Relaxed point defects in Al2PI3 (I-42d)

Each is one defect in a periodic cell, named by the atoms that it adds and removes. Nearby atoms may have rearranged, and its site needn't be the most stable one. Unless it was free, the lattice is the bulk crystal's, which may come from another functional.

Te in place of one I atom (Al16I23P8Te, charge -1), relaxed in r2SCAN:
48
Lattice="-11.7013 0 0 0 -11.7013 0 -5.8507 -5.8507 11.4348" pbc="T T T"
Al -8.977 -11.686 0.108
Al -2.726 -11.719 0.09
I -7.394 -10.323 1.445
P -1.383 -10.259 1.431
I -4.221 -7.371 1.376
I -10.214 -7.312 1.394
I -1.492 -4.38 1.414
I -7.502 -4.324 1.372
P -10.347 -1.438 1.446
I -4.253 -1.403 1.481
Al -11.618 -11.592 2.8
Al -2.728 -8.77 2.845
Al -8.982 -2.922 2.848
Al -11.71 -5.873 3.03
I -7.417 -7.212 4.233
I -4.264 -4.456 4.233
I -7.451 -13.286 4.321
I -13.215 -13.206 4.287
Te -10.111 -10.203 4.291
I -4.223 -10.165 4.31
P -13.085 -7.317 4.296
P -10.334 -4.405 4.29
Al -8.993 -5.902 5.631
Al -14.427 -5.835 5.616
Al -11.654 -8.707 5.696
Al -11.699 -3.109 5.777
I -4.342 -13.35 7.113
I -7.333 -10.052 7.124
P -10.262 -7.256 7.125
P -13.161 -4.479 7.132
I -10.311 -13.318 7.196
I -13.137 -10.068 7.205
I -4.372 -7.335 7.155
I -7.359 -4.373 7.156
Al -11.706 -5.877 8.384
Al -14.634 -14.829 8.572
Al -8.775 -8.58 8.557
Al -5.855 -5.844 8.752
P -16.097 -16.176 10.027
I -10.232 -16.072 9.992
I -13.233 -13.34 10.027
I -7.263 -13.307 9.962
I -16.164 -10.084 9.957
I -10.164 -10.068 10.035
I -13.186 -7.35 10.012
P -7.31 -7.223 10.012
Al -5.891 -14.834 11.371
Al -5.824 -8.559 11.369

Te in place of one I atom (Al16I23P8Te, charge +1), loosely relaxed in r2SCAN:
48
Lattice="-11.7013 0 0 0 -11.7013 0 -5.8507 -5.8507 11.4348" pbc="T T T"
Al -9.035 -0.059 0.038
Al -2.707 -0.065 0.052
P -1.417 -10.236 1.399
I -10.285 -7.304 1.44
I -4.197 -7.267 1.408
I -1.556 -4.364 1.407
P -10.438 -1.463 1.374
I -4.22 -1.446 1.437
Te -7.417 -10.399 1.527
I -7.431 -4.308 1.48
Al -11.751 -11.673 2.685
Al -9.043 -2.877 2.733
Al -2.757 -8.738 2.838
Al -11.734 -5.775 3.023
I -7.512 -12.666 3.741
I -7.437 -7.268 4.214
I -13.211 -13.161 4.301
I -10.277 -10.173 4.277
I -4.224 -10.152 4.298
P -13.117 -7.238 4.281
P -10.301 -4.326 4.291
I -4.252 -4.28 4.378
Al -8.951 -5.868 5.593
Al -14.45 -5.791 5.66
Al -11.764 -8.523 5.767
Al -11.681 -3.083 5.812
I -7.338 -10.118 7.085
I -4.371 -7.362 7.117
P -10.22 -7.246 7.088
I -7.322 -4.315 7.083
I -10.321 -13.25 7.212
I -13.123 -10.053 7.154
P -13.096 -4.509 7.17
I -3.854 -13.117 7.527
Al -11.649 -5.915 8.409
Al -8.789 -8.653 8.512
Al -14.558 -15.044 8.716
Al -5.901 -5.9 8.675
I -10.112 -16.107 9.934
I -7.227 -13.281 9.895
P -7.343 -7.274 9.944
P -16.181 -16.255 10.006
I -16.111 -10.091 10.004
I -10.209 -10.09 9.995
I -13.179 -7.392 9.978
I -13.16 -14.136 10.764
Al -5.92 -14.819 11.332
Al -5.903 -8.613 11.306

Te in place of one I atom (Al16I23P8Te, charge +3), loosely relaxed in r2SCAN:
48
Lattice="-11.7013 0 0 0 -11.7013 0 -5.8507 -5.8507 11.4348" pbc="T T T"
Al -9.094 -0.09 0.034
Al -2.718 -0.014 0.001
P -1.418 -10.249 1.395
I -10.297 -7.274 1.41
I -4.177 -7.346 1.396
I -1.576 -4.341 1.407
P -10.451 -1.497 1.383
I -4.34 -1.376 1.36
I -7.438 -4.386 1.514
Te -7.356 -10.523 1.56
Al -11.777 -11.711 2.687
Al -9.053 -2.914 2.734
Al -2.701 -8.756 2.859
Al -11.745 -5.765 3.015
I -7.503 -12.723 3.782
I -10.275 -10.167 4.214
I -13.243 -13.172 4.314
I -4.137 -10.22 4.348
I -7.392 -7.344 4.258
P -13.114 -7.231 4.285
P -10.303 -4.335 4.29
I -4.279 -4.307 4.333
Al -8.921 -5.844 5.581
Al -11.732 -8.505 5.738
Al -14.464 -5.777 5.655
Al -11.672 -3.069 5.813
I -7.283 -4.289 7.046
I -7.404 -10.127 7.099
I -4.356 -7.358 7.127
P -10.211 -7.217 7.064
I -10.294 -13.215 7.182
I -13.053 -10.039 7.206
P -13.11 -4.48 7.162
I -3.892 -13.111 7.582
Al -11.654 -5.885 8.376
Al -8.791 -8.565 8.509
Al -14.555 -15.044 8.738
Al -5.896 -5.878 8.662
I -10.088 -16.071 9.863
I -7.283 -13.257 9.917
P -7.334 -7.252 9.946
P -16.193 -16.238 10.019
I -16.111 -10.094 9.983
I -13.181 -7.36 9.985
I -10.208 -9.988 10.06
I -13.14 -14.209 10.832
Al -5.929 -14.801 11.34
Al -5.909 -8.627 11.295

Te in place of one I atom (Al16I23P8Te, atomic moments summing to 0.6 μB), relaxed in r2SCAN:
48
Lattice="-11.7013 0 0 0 -11.7013 0 -5.8507 -5.8507 11.4348" pbc="T T T"
Al -9.024 -11.695 0.077
Al -2.721 -11.719 0.086
P -1.369 -10.247 1.425
I -10.229 -7.358 1.448
I -4.23 -7.386 1.391
I -7.487 -4.373 1.369
I -1.521 -4.384 1.388
P -10.345 -1.487 1.407
I -4.282 -1.356 1.482
I -7.598 -10.312 1.61
Al -11.644 -11.663 2.722
Al -8.957 -2.949 2.823
Al -2.737 -8.779 2.854
Al -11.727 -5.838 3.008
I -4.259 -4.455 4.235
I -7.434 -13.305 4.308
I -13.22 -13.193 4.254
I -4.209 -10.174 4.339
P -13.079 -7.3 4.278
I -7.477 -7.291 4.254
P -10.331 -4.393 4.273
Te -10.091 -10.342 4.416
Al -8.982 -5.864 5.635
Al -14.423 -5.83 5.625
Al -11.643 -8.589 5.717
Al -11.694 -3.099 5.757
I -4.292 -13.3 7.125
I -10.316 -13.233 7.13
P -10.237 -7.209 7.144
P -13.148 -4.462 7.123
I -7.326 -4.343 7.117
I -13.047 -10.084 7.161
I -7.345 -10.082 7.154
I -4.35 -7.349 7.155
Al -11.694 -5.836 8.399
Al -14.622 -14.82 8.569
Al -8.777 -8.579 8.572
Al -5.857 -5.847 8.726
I -7.26 -13.282 9.942
I -16.136 -10.117 9.944
P -16.111 -16.169 10
I -10.22 -16.037 10.001
I -13.163 -7.316 10.046
P -7.307 -7.222 10.002
I -13.201 -13.413 10.083
I -10.179 -10.047 10.051
Al -5.901 -14.82 11.339
Al -5.833 -8.6 11.331

Te in place of one I atom (Al16I23P8Te, charge +2, atomic moments summing to 0.6 μB), loosely relaxed in r2SCAN:
48
Lattice="-11.7013 0 0 0 -11.7013 0 -5.8507 -5.8507 11.4348" pbc="T T T"
Al -9.084 -0.081 0.032
Al -2.708 -0.029 0.015
P -1.419 -10.24 1.395
I -10.296 -7.287 1.419
I -4.222 -7.324 1.436
I -1.574 -4.36 1.399
P -10.452 -1.482 1.383
I -4.307 -1.387 1.383
I -7.428 -4.323 1.488
Te -7.372 -10.483 1.557
Al -11.775 -11.695 2.686
Al -9.055 -2.903 2.73
Al -2.735 -8.753 2.85
Al -11.744 -5.77 3.017
I -7.515 -12.695 3.766
I -10.28 -10.17 4.241
I -7.414 -7.306 4.228
I -13.231 -13.177 4.301
I -4.147 -10.222 4.346
P -13.12 -7.235 4.279
P -10.305 -4.334 4.287
I -4.259 -4.288 4.359
Al -8.929 -5.861 5.576
Al -11.742 -8.501 5.749
Al -14.459 -5.782 5.655
Al -11.676 -3.078 5.811
I -7.376 -10.143 7.107
I -4.362 -7.366 7.118
P -10.207 -7.229 7.073
I -7.3 -4.308 7.059
I -10.301 -13.233 7.187
I -13.074 -10.021 7.206
P -13.099 -4.498 7.165
I -15.544 -13.107 7.56
Al -11.64 -5.894 8.387
Al -8.783 -8.61 8.504
Al -14.555 -15.047 8.722
Al -5.896 -5.89 8.664
I -10.089 -16.076 9.887
I -7.263 -13.279 9.897
P -7.337 -7.263 9.942
P -16.19 -16.243 10.011
I -16.111 -10.087 9.994
I -13.167 -7.358 10.003
I -10.224 -10.002 10.051
I -13.148 -14.192 10.809
Al -5.935 -14.805 11.327
Al -5.908 -8.625 11.3
